Relaxed structures: I-42d MgGeAs2(110) on R-3m RbSmO2(10-11)

2 cells of MgGeAs2(110) on 4 of RbSmO2(10-11), with [1-1-1] along [01-1-1]; the film is strained by +3.9% and −2.6% in the plane and +0.0% along its normal. The learned potential PET-MAD placed the film on the substrate, for up to three pairs of terminations. DFT then relaxed up to 6 Å on each side of the interface, with the rest of the substrate held and the rest of the film rigid, and the same atoms of each slab alone.

The interface (44 As, 22 Ge, 22 Mg, 48 O, 24 Rb and 24 Sm atoms), relaxed in r2SCAN+rVV10:
184
Lattice="-1.786 6.5847 0 -12.5021 -6.5847 0 0 0 56" pbc="T T F"
Rb -10.712 -1.612 7.047
Rb -3.568 -1.612 7.047
O -12.434 -0.363 8.716
O -8.997 -0.393 8.74
O -5.29 -0.363 8.716
O -1.853 -0.393 8.74
Sm -12.507 -5.997 9.58
Sm -7.148 0.588 9.58
Sm -10.713 0.693 9.665
Sm -3.569 0.693 9.665
O -10.742 -4.587 10.367
O -8.904 1.975 10.379
O -5.383 1.998 10.367
O -1.76 1.975 10.379
Rb -12.515 -2.428 10.674
Rb -8.918 -2.408 10.719
Rb -5.37 -2.429 10.674
Rb -3.56 4.177 10.719
O -7.139 -0.143 11.623
O -1.781 6.442 11.623
O -10.718 -0.114 11.666
O -3.574 -0.114 11.666
Sm -10.726 -5.42 12.482
Sm -8.922 1.163 12.487
Sm -5.368 1.165 12.482
Sm -1.778 1.163 12.487
O -12.503 -4.199 13.311
O -8.931 -4.194 13.305
O -7.145 2.386 13.311
O -3.573 2.39 13.305
Rb -10.716 -1.938 13.892
Rb -7.144 -1.938 13.892
Rb -5.358 4.647 13.892
Rb -1.786 4.647 13.892
O -12.502 0.271 14.586
O -8.93 0.271 14.586
O -5.358 0.271 14.586
O -1.786 0.271 14.586
Sm -12.502 -4.988 15.42
Sm -10.716 1.597 15.42
Sm -7.144 1.597 15.42
Sm -3.572 1.597 15.42
O -10.716 -3.662 16.254
O -7.144 -3.662 16.254
O -5.358 2.923 16.254
O -1.786 2.923 16.254
Rb -12.502 -1.453 16.947
Rb -8.93 -1.453 16.947
Rb -5.358 -1.453 16.947
Rb -3.572 5.131 16.947
O -12.502 -5.829 17.641
O -10.716 0.755 17.641
O -7.144 0.756 17.641
O -3.572 0.756 17.641
Sm -10.716 -4.503 18.475
Sm -8.93 2.081 18.475
Sm -5.358 2.081 18.475
Sm -1.786 2.081 18.475
O -12.502 -3.178 19.309
O -8.93 -3.178 19.309
O -7.144 3.407 19.309
O -3.572 3.407 19.309
Rb -10.716 -0.969 20.003
Rb -7.144 -0.969 20.003
Rb -3.572 -0.969 20.003
Rb -1.786 5.616 20.003
O -10.722 -5.378 20.675
O -8.908 1.236 20.674
O -1.812 1.239 20.678
O -5.35 1.273 20.679
Sm -12.527 -4.083 21.506
Sm -8.918 -4.076 21.504
Sm -7.13 2.562 21.502
Sm -3.558 2.568 21.538
O -7.154 -2.751 22.327
O -10.753 -2.8 22.396
O -5.331 3.913 22.368
O -1.766 3.846 22.489
Rb -12.59 -0.544 22.988
Rb -5.34 -0.392 22.97
Rb -8.783 -0.44 23.145
O -12.558 -4.962 23.641
Rb -1.839 -0.484 23.593
O -10.69 1.55 23.679
O -7.058 1.78 23.74
O -3.605 1.794 23.75
Sm -10.636 -3.738 24.452
Sm -7.124 -3.407 24.485
Sm -5.441 3.172 24.494
Sm -1.736 2.891 24.59
O -9.017 -2.367 24.975
O -5.384 -2.115 24.961
O -3.493 4.262 25.707
O -12.354 -2.877 25.782
Rb -10.943 -0.562 25.818
Rb -5.094 0.122 26.401
As -2.249 1.704 27.406
Ge -3.45 3.784 27.458
Mg -12.547 -3.57 27.56
As -8.365 -1.358 27.671
As -5.879 3.422 27.817
As -11.644 1.227 28.47
Ge -9.342 0.499 28.602
Mg -6.111 -1.789 28.889
As -2.657 5.333 29.388
Mg -9.01 -2.801 29.816
Ge -12.807 -0.582 29.81
Mg -2.368 0.832 29.784
As -11.568 -2.693 29.877
As -4.97 0.276 30.027
As -8.581 2.243 29.996
Ge -6.15 2.374 29.984
Mg -3.224 4.302 31.79
Ge -11.933 -4.004 31.95
As -12.361 0.566 31.908
As -8.05 -1.336 31.989
Ge -5.566 -0.883 32.048
Mg -9.674 0.8 32.012
As -1.82 2.077 32.046
As -5.812 3.785 31.953
As -11.168 -2.86 33.968
As -4.917 0.433 33.968
Ge -8.742 -2.422 34.067
Mg -12.782 -0.791 34.076
Ge -2.491 0.87 34.067
Mg -6.531 2.501 34.076
As -9.162 2.157 34.171
As -2.91 5.449 34.171
As -8.271 -1.136 36.072
As -2.02 2.156 36.072
Mg -11.888 -4.08 36.167
Mg -5.637 -0.787 36.167
Ge -9.636 0.871 36.176
Ge -3.385 4.163 36.176
As -12.063 0.433 36.275
As -5.812 3.725 36.275
As -8.935 2.079 38.172
As -2.684 5.371 38.172
Mg -8.764 -2.437 38.28
Ge -12.76 -0.776 38.271
Mg -2.513 0.855 38.28
Ge -6.509 2.516 38.271
As -11.394 -2.782 38.375
As -5.143 0.51 38.375
As -12.289 0.51 40.276
As -6.038 3.803 40.276
Ge -11.868 -4.067 40.381
Ge -5.617 -0.775 40.381
Mg -9.656 0.859 40.371
Mg -3.405 4.151 40.371
As -8.045 -1.213 40.479
As -1.794 2.079 40.479
As -11.168 -2.86 42.376
As -4.917 0.433 42.376
Ge -8.742 -2.422 42.475
Mg -12.782 -0.791 42.484
Ge -2.491 0.87 42.475
Mg -6.531 2.501 42.484
As -9.162 2.157 42.579
As -2.91 5.449 42.579
As -8.282 -1.155 44.511
As -2.031 2.138 44.511
Mg -11.88 -4.074 44.577
Mg -5.629 -0.781 44.577
Ge -9.649 0.863 44.572
Ge -3.398 4.155 44.572
As -12.072 0.42 44.688
As -5.821 3.713 44.688
As -8.941 2.085 46.541
As -2.69 5.377 46.541
Ge -12.762 -0.791 46.708
Ge -6.511 2.502 46.708
As -11.368 -2.789 46.835
Mg -8.727 -2.422 46.809
As -5.117 0.503 46.835
Mg -2.476 0.871 46.809
Ge -12.231 -4.433 48.349
Ge -5.98 -1.141 48.349
Mg -9.758 0.503 48.426
Mg -3.507 3.795 48.426
As -12.467 0.337 48.839
As -6.216 3.63 48.839
As -8.119 -1.413 49.185
As -1.868 1.879 49.185

The strained slab of I-42d MgGeAs2(110) alone (44 As, 22 Ge and 22 Mg atoms), relaxed in r2SCAN+rVV10:
88
Lattice="-1.786 6.5847 0 -12.5021 -6.5847 0 0 0 35.84" pbc="T T F"
As -8.359 -1.356 7.005
As -2.108 1.936 7.005
As -12.028 0.159 7.371
As -5.777 3.452 7.371
Mg -12.073 -4.456 7.762
Mg -5.822 -1.164 7.763
Ge -9.62 0.375 7.853
Ge -3.37 3.667 7.853
Mg -8.777 -2.384 9.42
Mg -2.526 0.909 9.42
As -8.928 2.112 9.353
As -2.676 5.404 9.353
Ge -12.732 -0.811 9.484
Ge -6.481 2.481 9.484
As -11.38 -2.827 9.65
As -5.129 0.465 9.651
As -12.274 0.47 11.511
As -6.023 3.762 11.511
Ge -11.851 -4.104 11.649
Ge -5.6 -0.812 11.649
Mg -9.646 0.869 11.601
Mg -3.394 4.161 11.601
As -8.027 -1.236 11.697
As -1.776 2.056 11.697
As -11.156 -2.868 13.617
As -4.905 0.425 13.617
Ge -8.73 -2.43 13.716
Mg -12.771 -0.799 13.725
Ge -2.479 0.862 13.716
Mg -6.519 2.493 13.725
As -9.15 2.148 13.82
As -2.899 5.441 13.82
As -8.259 -1.144 15.721
As -2.008 2.148 15.721
Mg -11.877 -4.088 15.816
Mg -5.626 -0.795 15.816
Ge -9.624 0.863 15.826
Ge -3.373 4.155 15.826
As -12.051 0.425 15.924
As -5.8 3.717 15.924
As -8.923 2.071 17.821
As -2.672 5.363 17.821
Mg -8.752 -2.446 17.929
Ge -12.749 -0.784 17.92
Mg -2.501 0.847 17.929
Ge -6.497 2.508 17.92
As -11.382 -2.79 18.024
As -5.131 0.502 18.024
As -12.278 0.502 19.925
As -6.026 3.794 19.925
Ge -11.857 -4.075 20.03
Ge -5.606 -0.783 20.03
Mg -9.644 0.851 20.02
Mg -3.393 4.143 20.02
As -8.033 -1.221 20.128
As -1.782 2.071 20.128
As -11.156 -2.868 22.025
As -4.905 0.425 22.025
Ge -8.73 -2.43 22.124
Mg -12.771 -0.799 22.133
Ge -2.479 0.862 22.124
Mg -6.519 2.493 22.133
As -9.15 2.148 22.228
As -2.899 5.441 22.228
Mg -11.869 -4.082 24.226
As -8.271 -1.163 24.16
Mg -5.618 -0.789 24.226
Ge -9.637 0.855 24.221
As -2.02 2.13 24.16
Ge -3.386 4.147 24.221
As -12.06 0.412 24.337
As -5.809 3.704 24.337
As -8.929 2.077 26.19
As -2.678 5.369 26.19
Ge -12.751 -0.799 26.357
Ge -6.5 2.494 26.357
As -11.356 -2.797 26.484
Mg -8.716 -2.43 26.458
As -5.106 0.495 26.484
Mg -2.465 0.862 26.458
Ge -12.219 -4.441 27.998
Ge -5.968 -1.149 27.998
Mg -9.747 0.494 28.075
Mg -3.496 3.787 28.075
As -12.456 0.329 28.488
As -6.205 3.622 28.488
As -8.108 -1.422 28.834
As -1.857 1.871 28.834
